Relaxed structures from a DFT study of interstitial Co inside the layer in free-standing monolayer 2H-MoTe2

They can include metastable forms and reference structures, such as a clean host or a free molecule. Learned potentials proposed many of the starting structures, and made any amorphous part.

A slab (CoMo36Te72, net moment 1 μB), relaxed in HSE06:
109
Lattice="21.0747 0 0 -10.5374 18.2512 0 0 0 20" pbc="T T F"
Te -1.751 5.251 8.108
Te 5.116 17.145 8.109
Te -8.663 17.17 8.138
Te 3.555 2.013 8.224
Te 7.043 2.028 8.243
Te 10.524 2.028 8.239
Te 14.013 2.013 8.214
Te 0.071 2.109 8.181
Te 17.493 2.07 8.156
Te 1.768 5.113 8.23
Te 8.785 5.073 8.247
Te 15.802 5.112 8.213
Te 3.523 8.128 8.239
Te 7.031 8.11 8.25
Te 10.538 8.11 8.247
Te 14.044 8.127 8.239
Te -3.523 8.162 8.242
Te 0.015 8.165 8.238
Te 5.262 11.139 8.239
Te 12.304 11.14 8.244
Te -5.263 11.163 8.242
Te -1.758 11.174 8.242
Te 1.749 11.16 8.243
Te -3.504 14.193 8.246
Te -0.016 14.19 8.242
Te 3.476 14.159 8.239
Te 6.996 14.166 8.231
Te 10.573 14.169 8.225
Te 8.748 17.138 8.182
Te -1.759 17.231 8.243
Te 1.709 17.223 8.243
Te 5.276 5.071 8.252
Te 12.295 5.071 8.251
Te 8.785 11.149 8.253
Te -7 14.171 8.253
Te -5.234 17.23 8.252
Co 19.325 1.012 9.554
Mo -1.731 3.355 9.94
Mo 6.768 18.076 9.941
Mo 7.047 0.006 10.037
Mo 10.514 0.006 10.033
Mo 5.284 3.026 10.028
Mo 8.787 3.047 10.037
Mo 12.286 3.022 10.023
Mo 1.826 3.07 9.994
Mo 15.754 3.074 9.974
Mo -3.489 6.112 10.002
Mo -0.024 6.126 10.007
Mo 3.512 6.109 10.025
Mo 7.033 6.084 10.035
Mo 10.537 6.085 10.035
Mo 14.065 6.103 10.022
Mo 1.773 9.143 10.033
Mo 5.272 9.125 10.036
Mo 8.787 9.121 10.036
Mo 12.293 9.121 10.037
Mo 15.791 9.146 10.033
Mo -1.751 9.156 10.029
Mo 3.507 12.147 10.034
Mo 14.057 12.148 10.038
Mo -3.51 12.172 10.039
Mo -0.005 12.173 10.038
Mo 7.005 12.158 10.027
Mo 10.561 12.165 10.03
Mo 8.794 15.137 9.996
Mo -8.756 15.217 10.021
Mo -5.25 15.2 10.037
Mo -1.757 15.208 10.04
Mo 1.734 15.193 10.03
Mo 5.222 15.212 10.008
Mo -10.291 18.111 9.994
Mo -7.017 18.228 10.021
Mo 3.502 18.219 10.003
Te 17.599 2.009 11.625
Te 0 2.04 11.675
Te 8.773 17.235 11.676
Te 3.518 2.023 11.808
Te 7.035 2.032 11.827
Te 10.539 2.03 11.825
Te 14.064 2.017 11.79
Te 1.749 5.079 11.792
Te 5.265 5.068 11.809
Te 8.786 5.073 11.826
Te 12.308 5.064 11.803
Te 15.824 5.066 11.789
Te -3.517 8.13 11.802
Te 0.009 8.137 11.809
Te 3.519 8.117 11.827
Te 7.03 8.11 11.824
Te 10.539 8.108 11.827
Te 14.05 8.112 11.825
Te 5.268 11.148 11.828
Te 12.297 11.145 11.828
Te -5.264 11.156 11.832
Te -1.756 11.163 11.83
Te 1.753 11.157 11.829
Te 8.783 11.16 11.81
Te -7.014 14.181 11.813
Te -3.507 14.194 11.832
Te -0.006 14.194 11.831
Te 3.497 14.178 11.81
Te 7.015 14.2 11.794
Te 10.546 14.195 11.81
Te -5.249 17.238 11.813
Te -1.755 17.235 11.832
Te 1.739 17.235 11.803
Te -1.753 5.17 11.865
Te -8.697 17.191 11.892
Te 5.186 17.188 11.867

A slab (CoMo36Te72, net moment 3 μB), relaxed in HSE06:
109
Lattice="21.0747 0 0 -10.5374 18.2512 0 0 0 20" pbc="T T F"
Te 0 2.197 8.102
Te -6.891 14.116 8.095
Te 6.903 14.123 8.088
Te 7.016 2.021 8.217
Te 10.535 2.027 8.21
Te 14.053 2.021 8.226
Te 17.566 2.044 8.214
Te 3.494 2.051 8.227
Te -1.767 5.109 8.224
Te 1.767 5.125 8.206
Te 5.273 5.075 8.207
Te 8.781 5.063 8.211
Te 12.289 5.064 8.208
Te 15.799 5.075 8.206
Te -3.507 8.115 8.201
Te 0.001 8.13 8.204
Te 3.509 8.119 8.205
Te 7.019 8.098 8.202
Te 10.535 8.112 8.226
Te 14.053 8.096 8.205
Te -5.245 11.126 8.224
Te -1.741 11.146 8.203
Te 5.25 11.128 8.222
Te 8.755 11.14 8.208
Te 12.313 11.139 8.209
Te 1.751 11.15 8.202
Te -3.466 14.178 8.208
Te 0.005 14.187 8.204
Te 3.484 14.189 8.222
Te -5.251 17.208 8.217
Te -1.746 17.235 8.207
Te 1.747 17.236 8.203
Te 5.253 17.218 8.209
Te 10.556 14.162 8.295
Te -8.775 17.249 8.266
Te 8.786 17.267 8.286
Mo 3.557 0.011 9.998
Mo 10.541 0.001 9.998
Mo 17.495 0.026 10.001
Mo 0.031 0.38 10.002
Mo 8.778 3.036 9.998
Mo 12.287 3.042 9.999
Mo -1.733 3.067 10
Mo 1.708 3.113 9.999
Mo 5.264 3.059 9.998
Mo 15.818 3.058 10
Mo 0.009 6.122 9.999
Mo 3.525 6.106 9.999
Mo 7.028 6.082 9.998
Mo 10.537 6.073 9.998
Mo 14.043 6.076 9.999
Mo 17.541 6.106 9.999
Mo -1.754 9.128 9.998
Mo 1.754 9.135 9.999
Mo 5.266 9.099 9.999
Mo 8.751 9.123 10
Mo 12.319 9.122 9.999
Mo 15.813 9.095 9.998
Mo 10.532 12.076 10
Mo -6.999 12.179 9.998
Mo -3.478 12.155 9.997
Mo 0.006 12.16 9.998
Mo 3.491 12.153 10
Mo 6.996 12.181 10
Mo -8.456 15.036 9.997
Mo 8.463 15.004 9.999
Mo -5.241 15.14 9.997
Mo -1.731 15.207 9.997
Mo 1.734 15.217 9.999
Mo 5.27 15.175 10
Co 10.534 16.232 9.992
Mo -3.499 18.233 9.997
Mo 3.502 18.222 10
Te 10.558 14.166 11.702
Te -8.774 17.248 11.729
Te 8.787 17.265 11.712
Te 7.017 2.02 11.778
Te 10.534 2.027 11.786
Te 14.052 2.021 11.773
Te 17.566 2.044 11.787
Te 3.495 2.05 11.77
Te -1.767 5.11 11.775
Te 1.768 5.125 11.792
Te 5.273 5.075 11.789
Te 8.781 5.062 11.786
Te 12.289 5.064 11.79
Te 15.798 5.076 11.792
Te -3.508 8.116 11.796
Te 0 8.131 11.793
Te 3.509 8.119 11.793
Te 7.019 8.097 11.796
Te 10.535 8.111 11.772
Te 14.054 8.097 11.792
Te -5.245 11.127 11.771
Te -1.742 11.146 11.793
Te 5.249 11.127 11.778
Te 8.755 11.14 11.792
Te 12.314 11.14 11.789
Te 1.75 11.15 11.796
Te -3.466 14.179 11.787
Te 0.004 14.187 11.792
Te 3.483 14.189 11.777
Te -5.25 17.208 11.778
Te -1.747 17.235 11.788
Te 1.746 17.236 11.795
Te 5.252 17.218 11.792
Te 0.001 2.199 11.899
Te -6.891 14.117 11.899
Te 6.904 14.123 11.912

A slab (CoMo36Te72, net moment 5 μB), relaxed in HSE06:
109
Lattice="21.0747 0 0 -10.5374 18.2512 0 0 0 20" pbc="T T F"
Te 0.002 2.204 8.08
Te -6.87 14.108 8.081
Te 6.876 14.109 8.079
Te 7.023 2.027 8.228
Te 10.539 2.033 8.215
Te 14.055 2.027 8.228
Te 3.506 2.058 8.219
Te 17.573 2.058 8.218
Te -1.766 5.117 8.222
Te 1.77 5.117 8.221
Te 5.278 5.08 8.21
Te 8.786 5.069 8.215
Te 12.292 5.069 8.215
Te 15.8 5.081 8.21
Te -3.503 8.117 8.208
Te 0.002 8.129 8.207
Te 3.507 8.117 8.208
Te 7.022 8.101 8.21
Te 10.539 8.116 8.228
Te 14.056 8.101 8.211
Te -5.232 11.121 8.222
Te -1.74 11.146 8.208
Te 1.744 11.146 8.207
Te 5.236 11.121 8.221
Te 8.753 11.147 8.218
Te 12.326 11.147 8.219
Te -3.464 14.183 8.222
Te 0.002 14.188 8.207
Te 3.468 14.184 8.221
Te -5.245 17.216 8.219
Te -1.742 17.24 8.211
Te 1.746 17.24 8.21
Te 5.25 17.217 8.217
Te 10.541 14.174 8.29
Te -8.758 17.248 8.291
Te 8.766 17.249 8.29
Mo 3.576 0.036 10.001
Mo 10.539 0.006 10.004
Mo 17.504 0.036 10
Mo 0.004 0.418 9.998
Mo 8.787 3.045 10.005
Mo 12.292 3.045 10.005
Mo -1.716 3.084 10.001
Mo 1.719 3.085 10.002
Mo 5.261 3.066 10.003
Mo 15.819 3.066 10.003
Mo 0.002 6.123 10.003
Mo 3.534 6.107 10.004
Mo 7.031 6.082 10.004
Mo 10.539 6.081 10.005
Mo 14.047 6.082 10.005
Mo 17.544 6.108 10.004
Mo -1.748 9.129 10.004
Mo 1.752 9.13 10.004
Mo 5.261 9.099 10.003
Mo 8.758 9.124 10.003
Mo 12.32 9.124 10.003
Mo 15.818 9.098 10.004
Mo -3.477 12.149 10.004
Mo 3.482 12.149 10.002
Mo 10.54 12.098 10
Mo -6.967 12.18 10.002
Mo 0.002 12.162 10.004
Mo 6.971 12.181 10
Mo -8.417 15.001 9.999
Mo 8.423 15.001 9.998
Mo -5.249 15.156 10.002
Mo -1.724 15.215 10.004
Mo 1.728 15.216 10.003
Mo 5.255 15.157 10
Co 10.541 16.223 9.992
Mo -3.495 18.232 10.004
Mo 3.5 18.231 10.003
Te 10.54 14.177 11.705
Te -8.762 17.247 11.705
Te 8.769 17.247 11.703
Te 7.022 2.026 11.78
Te 10.539 2.032 11.794
Te 14.057 2.026 11.779
Te 3.504 2.056 11.785
Te 17.574 2.056 11.785
Te -1.766 5.115 11.784
Te 1.769 5.115 11.784
Te 5.278 5.08 11.797
Te 8.786 5.069 11.794
Te 12.292 5.069 11.794
Te 15.801 5.08 11.798
Te -3.503 8.116 11.801
Te 0.002 8.128 11.801
Te 3.507 8.117 11.799
Te 7.022 8.102 11.797
Te 10.539 8.118 11.779
Te 14.056 8.102 11.798
Te -5.233 11.122 11.785
Te -1.74 11.146 11.801
Te 1.745 11.147 11.8
Te 5.238 11.123 11.783
Te 8.754 11.15 11.784
Te 12.324 11.149 11.785
Te -3.466 14.184 11.785
Te 0.003 14.188 11.8
Te 3.471 14.184 11.783
Te -5.247 17.216 11.786
Te -1.742 17.24 11.798
Te 1.747 17.24 11.797
Te 5.253 17.216 11.784
Te 0.002 2.201 11.92
Te -6.873 14.109 11.921
Te 6.878 14.11 11.919

A slab (CoMo36Te72, net moment 3 μB), relaxed in HSE06:
109
Lattice="21.0747 0 0 -10.5374 18.2512 0 0 0 20" pbc="T T F"
Te 0.002 2.185 8.104
Te -6.879 14.12 8.096
Te 6.881 14.12 8.098
Te 7.026 2.023 8.221
Te 10.54 2.029 8.211
Te 14.053 2.022 8.222
Te 3.514 2.052 8.215
Te 17.564 2.05 8.216
Te -1.766 5.106 8.218
Te 1.771 5.108 8.218
Te 5.281 5.079 8.207
Te 8.788 5.068 8.209
Te 12.292 5.068 8.209
Te 15.798 5.077 8.207
Te -3.506 8.113 8.202
Te 0.002 8.122 8.204
Te 3.51 8.113 8.203
Te 7.024 8.103 8.204
Te 10.54 8.12 8.227
Te 14.055 8.102 8.204
Te -5.241 11.127 8.224
Te -1.742 11.14 8.202
Te 1.746 11.14 8.203
Te 5.245 11.126 8.225
Te 8.76 11.15 8.21
Te 12.318 11.15 8.209
Te -3.461 14.178 8.211
Te 0.002 14.181 8.204
Te 3.465 14.177 8.213
Te -5.242 17.212 8.217
Te -1.741 17.235 8.205
Te 1.746 17.234 8.206
Te 5.245 17.212 8.218
Te 10.539 14.172 8.284
Te -8.752 17.271 8.275
Te 8.755 17.27 8.276
Mo 3.575 0.031 9.999
Mo 10.54 0.001 9.999
Mo 17.502 0.031 10
Mo 0.003 0.354 10
Mo 8.786 3.044 9.998
Mo 12.292 3.044 9.999
Mo -1.723 3.075 10
Mo 1.726 3.076 9.999
Mo 5.267 3.063 9.999
Mo 15.812 3.061 9.999
Mo 0.002 6.114 9.999
Mo 3.534 6.103 9.999
Mo 7.035 6.084 9.999
Mo 10.54 6.08 9.999
Mo 14.044 6.083 9.999
Mo 17.545 6.102 9.999
Mo -1.751 9.124 9.999
Mo 1.755 9.124 9.999
Mo 5.264 9.095 10
Mo 8.756 9.132 10
Mo 12.324 9.132 9.999
Mo 15.815 9.095 9.998
Mo 10.54 12.09 10
Mo -6.99 12.185 9.999
Mo -3.475 12.152 9.998
Mo 0.002 12.154 9.999
Mo 3.479 12.151 10
Mo 6.993 12.184 10.001
Mo -8.435 15.053 9.999
Mo -5.233 15.147 9.999
Mo 5.236 15.148 10.001
Mo 8.437 15.051 10.001
Mo -1.727 15.208 9.999
Mo 1.73 15.208 10
Co 10.538 16.191 9.996
Mo -3.492 18.231 9.998
Mo 3.495 18.23 10
Te 10.54 14.174 11.715
Te -8.752 17.27 11.723
Te 8.756 17.27 11.724
Te 7.026 2.023 11.776
Te 10.539 2.03 11.787
Te 14.052 2.023 11.777
Te 3.514 2.052 11.783
Te 17.564 2.051 11.784
Te -1.766 5.107 11.78
Te 1.771 5.108 11.78
Te 5.281 5.078 11.791
Te 8.788 5.068 11.788
Te 12.292 5.068 11.789
Te 15.798 5.078 11.791
Te -3.506 8.113 11.795
Te 0.002 8.122 11.794
Te 3.51 8.113 11.796
Te 7.024 8.102 11.794
Te 10.54 8.119 11.772
Te 14.055 8.102 11.793
Te -5.241 11.127 11.773
Te -1.742 11.14 11.795
Te 1.745 11.14 11.796
Te 5.244 11.126 11.775
Te 8.761 11.15 11.79
Te 12.318 11.15 11.79
Te -3.461 14.178 11.787
Te 0.001 14.181 11.794
Te 3.464 14.177 11.788
Te -5.241 17.212 11.781
Te -1.742 17.235 11.792
Te 1.745 17.234 11.793
Te 5.244 17.212 11.783
Te 0.002 2.186 11.895
Te -6.878 14.12 11.902
Te 6.881 14.12 11.904

A slab (CoMo36Te72, charge -1), relaxed in r2SCAN+rVV10:
109
Lattice="21.2375 0 0 -10.6187 18.3922 0 0 0 20" pbc="T T F"
Te 0.063 2.083 8.12
Te 17.632 2.082 8.126
Te -1.772 5.247 8.126
Te -8.732 17.302 8.131
Te 5.191 17.304 8.134
Te 8.846 17.294 8.126
Te 3.567 2.025 8.215
Te 7.091 2.041 8.233
Te 10.607 2.042 8.236
Te 14.13 2.027 8.221
Te 1.766 5.144 8.214
Te 5.307 5.109 8.239
Te 8.848 5.111 8.242
Te 12.389 5.11 8.244
Te 15.928 5.144 8.219
Te -3.548 8.217 8.234
Te 0.005 8.218 8.231
Te 3.541 8.189 8.232
Te 7.078 8.176 8.242
Te 10.617 8.176 8.244
Te 14.153 8.188 8.237
Te -5.303 11.247 8.239
Te 1.761 11.248 8.237
Te 5.3 11.234 8.236
Te 8.848 11.243 8.247
Te 12.395 11.233 8.239
Te -1.771 11.258 8.237
Te -7.049 14.28 8.238
Te -3.528 14.3 8.239
Te -0.012 14.301 8.239
Te 3.508 14.282 8.238
Te 7.049 14.292 8.224
Te 10.647 14.291 8.223
Te -5.271 17.356 8.235
Te -1.769 17.362 8.238
Te 1.733 17.358 8.238
Co 19.469 1.021 9.429
Mo 7.097 0.002 10.033
Mo 10.6 0.002 10.035
Mo 1.807 3.088 9.98
Mo 5.319 3.051 10.021
Mo 8.848 3.065 10.035
Mo 12.378 3.052 10.026
Mo 15.889 3.09 9.986
Mo -1.77 3.319 9.958
Mo 3.53 6.149 10.02
Mo 7.077 6.132 10.032
Mo 10.617 6.132 10.035
Mo 14.165 6.149 10.026
Mo -3.517 6.165 10.01
Mo -0.026 6.166 10.007
Mo -5.32 9.214 10.035
Mo -1.771 9.225 10.03
Mo 1.777 9.214 10.031
Mo 5.306 9.198 10.035
Mo 8.847 9.196 10.036
Mo 12.388 9.198 10.039
Mo -7.071 12.247 10.037
Mo 3.53 12.248 10.035
Mo -3.536 12.266 10.04
Mo -0.006 12.267 10.04
Mo 7.059 12.262 10.028
Mo 10.636 12.262 10.029
Mo -8.81 15.332 10.015
Mo -5.287 15.316 10.034
Mo -1.77 15.323 10.041
Mo 1.747 15.316 10.035
Mo 5.269 15.333 10.016
Mo 8.849 15.284 9.989
Mo -10.401 18.267 9.962
Mo 6.862 18.268 9.964
Mo -7.063 18.356 10.011
Mo 3.523 18.358 10.015
Te -0.022 2.033 11.671
Te 17.721 2.034 11.675
Te 8.851 17.399 11.678
Te 3.524 2.036 11.796
Te 7.078 2.045 11.828
Te 10.617 2.045 11.831
Te 14.172 2.037 11.802
Te 1.752 5.102 11.793
Te 5.295 5.103 11.81
Te 8.846 5.111 11.827
Te 12.399 5.104 11.815
Te 15.944 5.104 11.799
Te -3.544 8.192 11.817
Te 0.003 8.192 11.815
Te 3.537 8.175 11.827
Te 7.077 8.174 11.828
Te 10.616 8.175 11.83
Te 14.158 8.177 11.832
Te -5.306 11.243 11.838
Te -1.77 11.248 11.837
Te 1.764 11.242 11.835
Te 5.307 11.24 11.832
Te 12.388 11.241 11.834
Te 8.847 11.253 11.817
Te -7.067 14.295 11.82
Te -3.534 14.304 11.839
Te -0.006 14.303 11.839
Te 3.527 14.294 11.821
Te 7.077 14.324 11.803
Te 10.62 14.324 11.804
Te -5.294 17.369 11.818
Te -1.771 17.368 11.837
Te 1.753 17.368 11.821
Te -1.77 5.19 11.872
Te -8.78 17.333 11.877
Te 5.241 17.334 11.88

A slab (CoMo36Te72, charge -1, net moment 2 μB), relaxed in r2SCAN+rVV10:
109
Lattice="21.2375 0 0 -10.6187 18.3922 0 0 0 20" pbc="T T F"
Te -1.767 5.284 8.095
Te -8.717 17.293 8.091
Te 5.184 17.294 8.091
Te 3.545 2.01 8.214
Te 7.085 2.038 8.202
Te 10.615 2.038 8.202
Te 14.155 2.008 8.216
Te 1.754 5.127 8.213
Te 5.301 5.098 8.215
Te 8.851 5.105 8.209
Te 12.401 5.097 8.215
Te 15.948 5.129 8.213
Te -3.548 8.228 8.209
Te 0.011 8.227 8.209
Te 3.546 8.179 8.204
Te 7.082 8.168 8.206
Te 10.619 8.168 8.206
Te 14.155 8.18 8.204
Te -5.303 11.248 8.197
Te 1.767 11.248 8.198
Te 5.308 11.23 8.2
Te 8.85 11.244 8.221
Te 12.392 11.231 8.201
Te -1.769 11.262 8.198
Te -7.053 14.28 8.218
Te -3.526 14.297 8.196
Te -0.011 14.297 8.196
Te 3.517 14.281 8.22
Te 7.061 14.301 8.201
Te 10.639 14.302 8.201
Te -5.265 17.351 8.204
Te -1.768 17.358 8.2
Te 1.729 17.35 8.205
Te -0.015 2.062 8.268
Te 17.714 2.067 8.271
Te 8.853 17.363 8.299
Co 19.468 1.017 9.968
Mo 5.318 3.042 9.999
Mo 12.381 3.042 9.999
Mo 1.806 3.085 9.996
Mo 8.85 3.058 10
Mo 15.892 3.088 9.997
Mo -1.773 3.442 9.994
Mo 3.533 6.145 9.999
Mo 7.077 6.126 10
Mo 10.624 6.126 10
Mo 14.168 6.146 9.999
Mo -3.492 6.19 9.998
Mo -0.042 6.188 9.998
Mo -5.324 9.223 10
Mo -1.769 9.243 10
Mo 1.787 9.222 10
Mo 5.315 9.194 10
Mo 8.85 9.187 10
Mo 12.385 9.194 10
Mo 3.534 12.234 10
Mo 14.167 12.235 10
Mo -3.535 12.268 10
Mo -0.003 12.268 10
Mo 7.056 12.264 10
Mo 10.644 12.265 10
Mo -8.813 15.343 9.999
Mo -5.272 15.312 10
Mo -1.768 15.315 10
Mo 1.734 15.311 10
Mo 5.278 15.345 10
Mo 8.849 15.25 9.999
Mo -10.302 18.212 9.995
Mo 6.76 18.218 10
Mo -7.057 18.311 9.998
Mo 3.522 18.307 9.999
Mo -3.516 18.387 10
Mo -0.021 18.387 10
Te -0.021 2.058 11.715
Te 17.717 2.062 11.713
Te 8.852 17.367 11.69
Te 3.543 2.01 11.782
Te 7.085 2.038 11.797
Te 10.616 2.038 11.797
Te 14.157 2.009 11.781
Te 1.752 5.124 11.783
Te 5.3 5.097 11.784
Te 8.851 5.105 11.79
Te 12.401 5.097 11.784
Te 15.949 5.127 11.783
Te -3.547 8.226 11.79
Te 0.01 8.225 11.79
Te 3.545 8.178 11.796
Te 7.082 8.168 11.794
Te 10.619 8.167 11.794
Te 14.155 8.179 11.795
Te -5.304 11.248 11.803
Te 1.767 11.247 11.802
Te 5.308 11.23 11.8
Te 8.851 11.245 11.779
Te 12.392 11.231 11.799
Te -1.769 11.262 11.803
Te -7.054 14.281 11.781
Te -3.526 14.298 11.804
Te -0.011 14.297 11.805
Te 3.518 14.281 11.781
Te 7.062 14.302 11.799
Te 10.638 14.303 11.798
Te -5.267 17.352 11.795
Te -1.769 17.359 11.8
Te 1.73 17.351 11.795
Te -1.767 5.28 11.899
Te -8.721 17.296 11.905
Te 5.184 17.295 11.909

A slab (CoMo36Te72, charge -1, net moment 4 μB), relaxed in r2SCAN+rVV10:
109
Lattice="21.2375 0 0 -10.6187 18.3922 0 0 0 20" pbc="T T F"
Te -1.765 5.273 8.084
Te -8.689 17.285 8.075
Te 5.18 17.297 8.078
Te 3.549 2.017 8.214
Te 7.09 2.047 8.201
Te 10.615 2.047 8.201
Te 14.152 2.021 8.212
Te 1.751 5.131 8.215
Te 5.302 5.106 8.215
Te 8.852 5.114 8.207
Te 12.402 5.108 8.217
Te 15.951 5.135 8.215
Te -3.542 8.221 8.214
Te 0.013 8.222 8.213
Te 3.547 8.182 8.203
Te 7.084 8.177 8.207
Te 10.621 8.178 8.207
Te 14.159 8.184 8.202
Te -5.293 11.246 8.198
Te 1.769 11.248 8.2
Te 5.311 11.237 8.202
Te 12.397 11.238 8.202
Te -1.762 11.259 8.196
Te 8.853 11.256 8.216
Te -7.032 14.274 8.207
Te -3.513 14.297 8.194
Te -0.005 14.3 8.195
Te 3.514 14.282 8.214
Te 7.056 14.315 8.211
Te 10.653 14.317 8.213
Te -5.253 17.354 8.206
Te -1.76 17.364 8.198
Te 1.737 17.36 8.214
Te -0.006 2.03 8.281
Te 17.706 2.052 8.302
Te 8.868 17.383 8.288
Mo 7.113 0.003 9.998
Mo 10.599 0.007 10
Co 19.473 1.024 9.989
Mo 5.322 3.05 9.998
Mo 1.809 3.09 9.997
Mo 8.852 3.07 9.999
Mo 12.38 3.05 10
Mo 15.877 3.098 10.003
Mo -1.788 3.466 10.006
Mo 7.08 6.133 10
Mo 10.622 6.134 10
Mo -3.484 6.179 10.003
Mo -0.048 6.181 10.002
Mo 3.532 6.15 10
Mo 14.173 6.154 10.001
Mo -5.319 9.222 10
Mo -1.764 9.243 10.001
Mo 1.789 9.221 10.001
Mo 5.314 9.199 10
Mo 8.853 9.202 10
Mo 12.392 9.2 10
Mo -7.059 12.239 9.998
Mo 3.535 12.242 10.001
Mo -3.524 12.268 9.999
Mo -0.001 12.27 10
Mo 7.062 12.267 10
Mo 10.645 12.267 9.998
Mo -8.769 15.348 9.995
Mo -5.261 15.306 9.997
Mo -1.76 15.32 9.999
Mo 1.74 15.31 10
Mo 8.849 15.281 9.996
Mo 5.255 15.356 10.001
Mo -10.264 18.186 9.988
Mo 6.733 18.212 10.002
Mo -7.05 18.32 9.995
Mo 3.536 18.333 10.001
Te -0.01 2.029 11.71
Te 17.702 2.053 11.7
Te 8.867 17.389 11.702
Te 3.548 2.015 11.78
Te 7.088 2.046 11.795
Te 10.614 2.048 11.798
Te 14.149 2.022 11.791
Te 1.752 5.128 11.785
Te 5.302 5.104 11.783
Te 8.852 5.114 11.792
Te 12.401 5.108 11.783
Te 15.949 5.136 11.79
Te -3.543 8.223 11.789
Te 0.013 8.223 11.79
Te 3.547 8.182 11.798
Te 7.085 8.177 11.793
Te 10.621 8.178 11.792
Te 14.159 8.185 11.798
Te -5.294 11.247 11.8
Te 1.769 11.248 11.801
Te 5.312 11.237 11.799
Te 12.397 11.239 11.796
Te -1.763 11.261 11.805
Te 8.855 11.256 11.783
Te -7.034 14.277 11.786
Te -3.515 14.298 11.803
Te -0.007 14.3 11.805
Te 3.514 14.282 11.788
Te 7.059 14.317 11.787
Te 10.654 14.32 11.78
Te -5.256 17.354 11.787
Te -1.762 17.364 11.8
Te 1.736 17.36 11.787
Te -1.764 5.277 11.923
Te -8.695 17.289 11.91
Te 5.179 17.296 11.925

A slab (CoMo36Te72, charge -1, net moment 2 μB), relaxed in r2SCAN+rVV10:
109
Lattice="21.2375 0 0 -10.6187 18.3922 0 0 0 20" pbc="T T F"
Te -1.749 5.238 8.111
Te -5.218 17.345 8.148
Te 5.136 17.261 8.102
Te 7.11 2.042 8.212
Te 10.636 2.043 8.2
Te 14.179 2.018 8.208
Te 0.106 2.149 8.211
Te 5.325 5.128 8.211
Te 8.866 5.114 8.212
Te 12.412 5.103 8.22
Te 15.961 5.089 8.207
Te 1.806 5.215 8.154
Te -3.548 8.194 8.215
Te 0.014 8.21 8.213
Te 3.56 8.206 8.201
Te 7.095 8.183 8.208
Te 10.629 8.179 8.205
Te 14.162 8.172 8.205
Te -5.309 11.242 8.196
Te -1.775 11.239 8.199
Te 1.75 11.235 8.197
Te 5.292 11.226 8.194
Te 8.845 11.249 8.214
Te 12.39 11.252 8.218
Te 3.473 14.247 8.195
Te -7.052 14.308 8.209
Te -3.528 14.291 8.211
Te -0.021 14.284 8.194
Te 6.998 14.267 8.211
Te 10.615 14.322 8.199
Te 1.728 17.345 8.213
Te 8.73 17.264 8.18
Te -8.756 17.354 8.198
Te -1.754 17.357 8.201
Te 17.778 1.947 8.309
Te 3.58 2.037 8.265
Mo 10.607 0.003 10.001
Co 1.063 0.541 10
Mo 19.786 0.813 9.999
Mo 12.41 3.041 10
Mo 5.364 3.091 10.001
Mo 8.884 3.065 10.001
Mo 15.935 3.053 9.999
Mo 1.835 3.285 10.001
Mo -1.693 3.388 10
Mo -3.51 6.138 10
Mo 7.095 6.147 10.002
Mo 10.636 6.139 10.001
Mo 14.197 6.128 10
Mo 0.017 6.162 10.001
Mo 3.546 6.183 10.002
Mo -5.32 9.21 10.001
Mo -1.768 9.213 10.001
Mo 1.787 9.217 10.002
Mo 5.32 9.207 10.002
Mo 8.862 9.2 10.001
Mo 12.395 9.192 10.001
Mo -3.538 12.244 10.001
Mo 3.513 12.226 10.002
Mo 7.034 12.233 10.001
Mo -7.051 12.261 10.001
Mo -0.013 12.254 10.002
Mo 10.613 12.282 10.001
Mo 8.79 15.225 10
Mo -5.268 15.35 10.001
Mo -1.756 15.314 10.001
Mo 1.731 15.285 10.001
Mo 5.189 15.299 10.001
Mo 12.404 15.272 10
Mo 6.778 18.09 9.999
Mo -6.896 18.289 10
Mo -3.505 18.367 10.001
Mo 3.512 18.35 10
Te 17.778 1.946 11.688
Te 3.579 2.036 11.737
Te 7.11 2.042 11.79
Te 10.636 2.043 11.802
Te 14.18 2.018 11.792
Te 0.105 2.148 11.788
Te 5.325 5.128 11.792
Te 8.866 5.114 11.791
Te 12.412 5.102 11.781
Te 15.961 5.089 11.793
Te 1.805 5.215 11.849
Te -3.548 8.193 11.786
Te 0.013 8.209 11.789
Te 3.56 8.206 11.803
Te 7.095 8.183 11.796
Te 10.629 8.179 11.798
Te 14.162 8.172 11.796
Te -5.309 11.242 11.806
Te -1.776 11.239 11.804
Te 1.75 11.235 11.806
Te 5.292 11.226 11.809
Te 8.845 11.25 11.788
Te 12.39 11.252 11.783
Te 3.473 14.248 11.807
Te -7.052 14.308 11.792
Te -3.528 14.291 11.791
Te -0.021 14.284 11.809
Te 6.998 14.268 11.791
Te 10.615 14.323 11.802
Te 1.728 17.346 11.788
Te 8.731 17.266 11.819
Te -8.756 17.354 11.802
Te -1.754 17.358 11.802
Te -1.749 5.237 11.889
Te -5.218 17.346 11.853
Te 5.137 17.262 11.898
